Relaxed structures from a DFT study of EtOH adsorbed on hydroxylated wurtzite ZnO(10-10), with 3.0 terminal OH, 3.0 bridging OH and 3.0 H2O per nm²

They can include metastable forms and reference structures, such as a clean host or a free molecule. Learned potentials proposed many of the starting structures, and made any amorphous part.

A slab (C2H38O81Zn64), relaxed in r2SCAN+rVV10 with the first 88 atoms held:
185
Lattice="12.9027 0 0 0 10.3924 0 0 0 35" pbc="T T F"
H 1.854 4.167 5.003
H 8.318 4.17 5.008
H 1.847 9.373 5
H 8.319 9.37 5.009
H 6.069 4.037 5.57
H 12.515 4.037 5.569
H 6.075 9.238 5.571
H 12.517 9.236 5.568
O 1.286 4.003 5.761
O 5.088 4.026 5.765
O 7.744 4.007 5.762
O 11.533 4.026 5.764
O 1.282 9.206 5.76
O 5.092 9.226 5.764
O 7.747 9.205 5.763
O 11.533 9.224 5.76
H 4.942 3.122 6.176
H 11.389 3.121 6.174
H 4.946 8.321 6.171
H 11.388 8.32 6.169
H 1.544 2.453 6.562
H 7.999 2.456 6.565
H 1.546 7.647 6.561
H 8.002 7.651 6.565
O 4.84 1.925 7.349
O 11.291 1.925 7.347
Zn 1.596 5.087 7.326
Zn 8.048 5.091 7.327
O 4.841 7.121 7.347
O 11.292 7.121 7.347
Zn 1.595 10.286 7.326
Zn 8.048 10.287 7.33
Zn 4.858 0.016 7.388
Zn 11.307 0.016 7.384
O 1.598 1.899 7.387
O 8.049 1.902 7.389
Zn 4.857 5.213 7.388
Zn 11.308 5.212 7.388
O 1.599 7.095 7.386
O 8.051 7.097 7.39
Zn 3.285 2.573 8.286
Zn 6.37 2.577 8.334
Zn 9.738 2.574 8.288
Zn 12.822 2.575 8.333
O 3.223 4.545 8.29
O 9.675 4.546 8.292
Zn 3.287 7.769 8.285
Zn 6.372 7.772 8.333
Zn 9.739 7.77 8.288
Zn 12.823 7.772 8.332
O 3.223 9.742 8.289
O 9.676 9.742 8.292
O 0.008 4.541 8.365
O 6.46 4.542 8.366
O 0.007 9.737 8.365
O 6.46 9.737 8.367
O 3.217 1.942 10.145
O 9.669 1.943 10.146
O 3.217 7.139 10.144
O 9.669 7.139 10.147
O 0 1.941 10.18
O 6.451 1.942 10.181
Zn 0.002 5.164 10.217
Zn 3.221 5.161 10.169
Zn 6.453 5.164 10.218
Zn 9.673 5.161 10.171
O 0 7.138 10.18
O 6.451 7.138 10.181
Zn 0.001 10.359 10.217
Zn 3.221 10.357 10.169
Zn 6.452 10.36 10.218
Zn 9.673 10.357 10.171
Zn 1.617 2.58 11.08
Zn 4.825 2.575 11.082
Zn 8.068 2.58 11.08
Zn 11.278 2.576 11.082
O 1.624 4.546 11.136
O 4.824 4.545 11.131
O 8.075 4.546 11.136
O 11.277 4.545 11.132
Zn 1.617 7.777 11.079
Zn 4.826 7.771 11.081
Zn 8.068 7.777 11.08
Zn 11.279 7.772 11.082
O 1.623 9.742 11.136
O 4.824 9.74 11.131
O 8.075 9.743 11.136
O 11.276 9.74 11.132
O 8.052 7.155 12.944
O 11.291 7.153 12.947
O 1.607 1.962 12.953
O 4.834 1.96 12.958
O 8.048 1.963 12.951
O 11.293 1.959 12.955
Zn 1.616 5.19 12.99
Zn 4.833 5.184 12.987
Zn 8.057 5.188 12.988
Zn 11.292 5.182 12.982
O 1.615 7.16 12.957
O 4.828 7.158 12.963
Zn 1.619 10.385 12.99
Zn 4.831 10.378 12.986
Zn 8.059 10.388 12.988
Zn 11.29 10.381 12.982
Zn 0.001 2.572 13.912
Zn 3.217 2.595 13.887
Zn 6.446 2.575 13.913
Zn 9.668 2.58 13.875
O 0.005 4.548 13.912
O 3.221 4.571 13.935
O 6.449 4.552 13.919
O 9.672 4.552 13.896
Zn 3.218 7.765 13.925
Zn 6.451 7.784 13.892
Zn 9.668 7.779 13.869
Zn 12.901 7.784 13.886
O 3.222 9.74 13.919
O 0.004 9.76 13.918
O 6.45 9.761 13.923
O 9.671 9.751 13.902
O 3.21 1.961 15.733
O 9.661 1.956 15.723
Zn 9.748 5.186 15.74
O 9.665 7.149 15.711
O 12.882 7.156 15.744
Zn 9.748 10.384 15.75
O 6.447 1.964 15.792
O 12.898 1.96 15.791
Zn 3.296 5.192 15.797
Zn 6.388 5.189 15.774
Zn 12.832 5.187 15.761
O 3.212 7.164 15.808
O 6.468 7.159 15.752
Zn 3.3 10.386 15.762
Zn 6.387 10.384 15.785
Zn 12.832 10.38 15.779
Zn 4.819 2.638 16.699
Zn 11.266 2.629 16.696
O 1.605 4.512 16.702
O 4.846 4.546 16.745
O 8.072 4.513 16.685
O 11.286 4.539 16.722
Zn 4.862 7.833 16.706
Zn 11.267 7.826 16.669
O 1.614 9.706 16.693
O 4.838 9.743 16.744
O 8.069 9.7 16.691
O 11.284 9.733 16.728
Zn 1.616 2.506 16.765
Zn 8.073 2.51 16.761
Zn 1.58 7.695 16.773
Zn 8.075 7.688 16.755
H 1.556 5.07 17.525
H 8.139 5.082 17.501
H 1.652 10.262 17.516
H 8.119 10.252 17.515
H 11.184 0.54 17.91
H 4.736 0.554 17.918
H 4.963 5.742 17.934
H 11.196 5.716 17.863
O 1.928 1.419 18.329
O 8.381 1.421 18.322
O 11.036 1.444 18.318
O 4.582 1.457 18.326
O 8.425 6.608 18.311
O 11.084 6.621 18.298
O 5.098 6.659 18.311
O 1.399 6.616 18.365
H 3.597 1.466 18.511
H 10.053 1.454 18.511
H 10.111 6.647 18.527
H 0.504 6.671 18.724
H 7.778 6.712 19.015
H 4.414 6.828 19.038
H 3.154 9.13 19.012
H 1.36 1.588 19.086
H 7.817 1.588 19.082
H 2.484 7.015 19.484
H 5.442 8.907 19.945
O 3.286 7.308 20.012
C 3.296 8.737 20.03
H 2.461 9.098 20.641
C 4.615 9.218 20.588
H 4.627 10.307 20.647
H 4.777 8.807 21.585

A slab (C2H38O81Zn64), relaxed in r2SCAN+rVV10 with the first 88 atoms held:
185
Lattice="12.9027 0 0 0 10.3924 0 0 0 35" pbc="T T F"
H 1.854 4.167 5.003
H 8.318 4.17 5.008
H 1.847 9.373 5
H 8.319 9.37 5.009
H 6.069 4.037 5.57
H 12.515 4.037 5.569
H 6.075 9.238 5.571
H 12.517 9.236 5.568
O 1.286 4.003 5.761
O 5.088 4.026 5.765
O 7.744 4.007 5.762
O 11.533 4.026 5.764
O 1.282 9.206 5.76
O 5.092 9.226 5.764
O 7.747 9.205 5.763
O 11.533 9.224 5.76
H 4.942 3.122 6.176
H 11.389 3.121 6.174
H 4.946 8.321 6.171
H 11.388 8.32 6.169
H 1.544 2.453 6.562
H 7.999 2.456 6.565
H 1.546 7.647 6.561
H 8.002 7.651 6.565
O 4.84 1.925 7.349
O 11.291 1.925 7.347
Zn 1.596 5.087 7.326
Zn 8.048 5.091 7.327
O 4.841 7.121 7.347
O 11.292 7.121 7.347
Zn 1.595 10.286 7.326
Zn 8.048 10.287 7.33
Zn 4.858 0.016 7.388
Zn 11.307 0.016 7.384
O 1.598 1.899 7.387
O 8.049 1.902 7.389
Zn 4.857 5.213 7.388
Zn 11.308 5.212 7.388
O 1.599 7.095 7.386
O 8.051 7.097 7.39
Zn 3.285 2.573 8.286
Zn 6.37 2.577 8.334
Zn 9.738 2.574 8.288
Zn 12.822 2.575 8.333
O 3.223 4.545 8.29
O 9.675 4.546 8.292
Zn 3.287 7.769 8.285
Zn 6.372 7.772 8.333
Zn 9.739 7.77 8.288
Zn 12.823 7.772 8.332
O 3.223 9.742 8.289
O 9.676 9.742 8.292
O 0.008 4.541 8.365
O 6.46 4.542 8.366
O 0.007 9.737 8.365
O 6.46 9.737 8.367
O 3.217 1.942 10.145
O 9.669 1.943 10.146
O 3.217 7.139 10.144
O 9.669 7.139 10.147
O 0 1.941 10.18
O 6.451 1.942 10.181
Zn 0.002 5.164 10.217
Zn 3.221 5.161 10.169
Zn 6.453 5.164 10.218
Zn 9.673 5.161 10.171
O 0 7.138 10.18
O 6.451 7.138 10.181
Zn 0.001 10.359 10.217
Zn 3.221 10.357 10.169
Zn 6.452 10.36 10.218
Zn 9.673 10.357 10.171
Zn 1.617 2.58 11.08
Zn 4.825 2.575 11.082
Zn 8.068 2.58 11.08
Zn 11.278 2.576 11.082
O 1.624 4.546 11.136
O 4.824 4.545 11.131
O 8.075 4.546 11.136
O 11.277 4.545 11.132
Zn 1.617 7.777 11.079
Zn 4.826 7.771 11.081
Zn 8.068 7.777 11.08
Zn 11.279 7.772 11.082
O 1.623 9.742 11.136
O 4.824 9.74 11.131
O 8.075 9.743 11.136
O 11.276 9.74 11.132
O 1.595 1.964 12.95
O 4.845 1.96 12.96
O 8.047 1.964 12.953
O 11.283 1.962 12.957
Zn 1.616 5.189 12.991
Zn 4.844 5.184 12.982
Zn 8.061 5.187 12.992
Zn 11.294 5.184 12.983
O 1.599 7.156 12.95
O 4.845 7.155 12.956
O 8.048 7.157 12.952
O 11.292 7.156 12.954
Zn 1.605 10.387 12.985
Zn 4.843 10.379 12.983
Zn 8.059 10.388 12.989
Zn 11.286 10.383 12.984
Zn 3.215 2.587 13.865
Zn 6.455 2.576 13.927
Zn 9.659 2.582 13.896
Zn 12.891 2.582 13.907
O 0.008 4.559 13.923
O 3.23 4.559 13.919
O 6.449 4.556 13.932
O 9.677 4.555 13.897
Zn 3.218 7.773 13.873
Zn 6.452 7.776 13.918
Zn 9.668 7.785 13.875
Zn 12.898 7.776 13.909
O 3.219 9.747 13.893
O 0 9.753 13.918
O 6.453 9.753 13.929
O 9.67 9.757 13.907
O 3.188 1.964 15.715
O 9.633 1.967 15.743
Zn 9.765 5.197 15.743
O 3.213 7.145 15.723
O 9.665 7.16 15.718
Zn 3.284 10.39 15.731
Zn 9.739 0.006 15.757
O 6.447 1.968 15.808
O 12.882 1.965 15.78
Zn 3.317 5.181 15.769
Zn 6.389 5.182 15.787
Zn 12.837 5.187 15.781
O 6.44 7.154 15.797
O 12.897 7.159 15.785
Zn 6.396 10.389 15.788
Zn 12.823 10.385 15.773
O 8.092 4.521 16.648
Zn 1.595 2.509 16.748
Zn 4.799 2.59 16.682
Zn 11.248 2.631 16.698
O 1.627 4.517 16.696
O 11.294 4.54 16.731
Zn 1.616 7.703 16.744
Zn 4.814 7.85 16.677
Zn 11.264 7.83 16.697
O 1.613 9.71 16.679
O 8.064 9.7 16.69
O 11.281 9.738 16.724
O 4.823 9.753 16.714
Zn 8.046 2.528 16.846
O 4.848 4.524 16.787
Zn 8.075 7.697 16.764
H 8.122 5.024 17.502
H 1.664 5.067 17.521
H 1.65 10.263 17.503
H 8.129 10.256 17.518
H 4.671 0.509 17.887
H 11.217 0.541 17.905
H 11.194 5.744 17.913
H 4.691 5.818 17.949
O 8.435 1.348 18.325
O 1.873 1.425 18.319
O 4.506 1.409 18.306
O 11.066 1.441 18.321
H 5.853 4.1 18.337
O 1.919 6.642 18.329
O 8.419 6.635 18.323
O 11.049 6.648 18.321
O 4.538 6.719 18.337
H 3.52 1.419 18.488
H 10.077 1.431 18.507
H 3.546 6.725 18.513
H 10.062 6.659 18.514
O 6.6 3.794 18.885
H 1.278 1.58 19.057
H 7.902 1.565 19.095
H 7.824 6.725 19.071
H 1.335 6.81 19.073
H 4.023 3.771 19.782
H 5.972 2.278 20.149
C 6.104 3.366 20.159
C 4.793 4.03 20.515
H 4.895 5.116 20.537
H 6.878 3.618 20.889
H 4.446 3.691 21.493

A slab (C2H38O81Zn64), relaxed in r2SCAN+rVV10 with the first 88 atoms held:
185
Lattice="12.9027 0 0 0 10.3924 0 0 0 35" pbc="T T F"
H 1.854 4.167 5.003
H 8.318 4.17 5.008
H 1.847 9.373 5
H 8.319 9.37 5.009
H 6.069 4.037 5.57
H 12.515 4.037 5.569
H 6.075 9.238 5.571
H 12.517 9.236 5.568
O 1.286 4.003 5.761
O 5.088 4.026 5.765
O 7.744 4.007 5.762
O 11.533 4.026 5.764
O 1.282 9.206 5.76
O 5.092 9.226 5.764
O 7.747 9.205 5.763
O 11.533 9.224 5.76
H 4.942 3.122 6.176
H 11.389 3.121 6.174
H 4.946 8.321 6.171
H 11.388 8.32 6.169
H 1.544 2.453 6.562
H 7.999 2.456 6.565
H 1.546 7.647 6.561
H 8.002 7.651 6.565
O 4.84 1.925 7.349
O 11.291 1.925 7.347
Zn 1.596 5.087 7.326
Zn 8.048 5.091 7.327
O 4.841 7.121 7.347
O 11.292 7.121 7.347
Zn 1.595 10.286 7.326
Zn 8.048 10.287 7.33
Zn 4.858 0.016 7.388
Zn 11.307 0.016 7.384
O 1.598 1.899 7.387
O 8.049 1.902 7.389
Zn 4.857 5.213 7.388
Zn 11.308 5.212 7.388
O 1.599 7.095 7.386
O 8.051 7.097 7.39
Zn 3.285 2.573 8.286
Zn 6.37 2.577 8.334
Zn 9.738 2.574 8.288
Zn 12.822 2.575 8.333
O 3.223 4.545 8.29
O 9.675 4.546 8.292
Zn 3.287 7.769 8.285
Zn 6.372 7.772 8.333
Zn 9.739 7.77 8.288
Zn 12.823 7.772 8.332
O 3.223 9.742 8.289
O 9.676 9.742 8.292
O 0.008 4.541 8.365
O 6.46 4.542 8.366
O 0.007 9.737 8.365
O 6.46 9.737 8.367
O 3.217 1.942 10.145
O 9.669 1.943 10.146
O 3.217 7.139 10.144
O 9.669 7.139 10.147
O 0 1.941 10.18
O 6.451 1.942 10.181
Zn 0.002 5.164 10.217
Zn 3.221 5.161 10.169
Zn 6.453 5.164 10.218
Zn 9.673 5.161 10.171
O 0 7.138 10.18
O 6.451 7.138 10.181
Zn 0.001 10.359 10.217
Zn 3.221 10.357 10.169
Zn 6.452 10.36 10.218
Zn 9.673 10.357 10.171
Zn 1.617 2.58 11.08
Zn 4.825 2.575 11.082
Zn 8.068 2.58 11.08
Zn 11.278 2.576 11.082
O 1.624 4.546 11.136
O 4.824 4.545 11.131
O 8.075 4.546 11.136
O 11.277 4.545 11.132
Zn 1.617 7.777 11.079
Zn 4.826 7.771 11.081
Zn 8.068 7.777 11.08
Zn 11.279 7.772 11.082
O 1.623 9.742 11.136
O 4.824 9.74 11.131
O 8.075 9.743 11.136
O 11.276 9.74 11.132
O 11.283 1.954 12.95
O 1.601 1.966 12.959
O 4.827 1.963 12.966
O 8.047 1.966 12.955
Zn 1.611 5.187 12.992
Zn 4.841 5.182 12.98
Zn 8.062 5.188 12.99
Zn 11.284 5.187 12.98
O 1.601 7.16 12.953
O 4.844 7.155 12.952
O 8.054 7.156 12.951
O 11.29 7.159 12.953
Zn 1.602 10.39 12.991
Zn 4.84 10.383 12.981
Zn 8.072 10.389 12.985
Zn 11.299 10.375 12.99
Zn 3.208 2.569 13.914
Zn 6.443 2.588 13.907
Zn 9.67 2.58 13.887
Zn 12.887 2.573 13.908
O 3.228 4.54 13.895
O 6.452 4.564 13.931
O 9.672 4.553 13.906
O 12.898 4.551 13.905
Zn 3.222 7.799 13.86
Zn 6.452 7.767 13.913
Zn 9.668 7.779 13.882
Zn 12.897 7.791 13.901
O 6.458 9.745 13.9
O 3.221 9.772 13.912
O 9.677 9.752 13.909
O 0.006 9.765 13.951
O 9.664 1.965 15.737
Zn 3.341 5.204 15.724
O 9.663 7.144 15.725
O 3.243 7.165 15.701
Zn 6.415 10.389 15.742
Zn 9.767 0.001 15.755
O 3.166 1.968 15.8
O 6.423 1.969 15.78
O 12.881 1.963 15.777
Zn 6.385 5.178 15.795
Zn 9.751 5.178 15.755
Zn 12.797 5.195 15.752
O 6.453 7.151 15.791
O 12.873 7.164 15.769
Zn 3.285 10.389 15.768
Zn 12.847 10.39 15.831
O 1.625 4.625 16.605
Zn 8.058 2.501 16.746
Zn 1.571 2.614 16.738
Zn 4.804 2.621 16.739
O 8.069 4.508 16.698
O 11.284 4.532 16.741
Zn 1.619 7.672 16.689
Zn 4.829 7.834 16.692
Zn 11.26 7.832 16.701
O 1.632 9.679 16.693
O 4.861 9.743 16.693
O 8.074 9.704 16.674
Zn 11.28 2.617 16.755
O 4.835 4.531 16.754
Zn 8.078 7.702 16.759
O 11.285 9.738 16.753
H 1.665 5.157 17.443
H 8.121 5.062 17.522
H 8.102 10.274 17.494
H 1.797 9.964 17.637
H 4.911 0.437 17.783
H 11.191 5.729 17.903
H 4.723 5.756 17.925
H 11.126 0.551 17.979
O 4.837 1.323 18.3
O 8.288 1.393 18.306
O 8.385 6.619 18.325
O 11.049 6.633 18.32
O 1.926 6.669 18.31
O 4.575 6.663 18.324
O 10.933 1.452 18.36
H 9.945 1.443 18.519
H 10.068 6.645 18.518
H 3.591 6.684 18.511
O 1.192 2.27 18.575
H 3.999 1.177 18.784
H 1.805 1.12 18.972
H 7.647 1.522 19.01
H 3.17 4.06 19.001
H 1.308 6.812 19.031
O 2.385 0.215 19.056
H 7.816 6.786 19.081
H 0.643 4.173 19.153
C 1.21 3.31 19.532
C 2.624 3.735 19.892
H 2.129 10.149 19.86
H 3.174 2.905 20.344
H 0.681 2.963 20.429
H 2.621 4.566 20.601
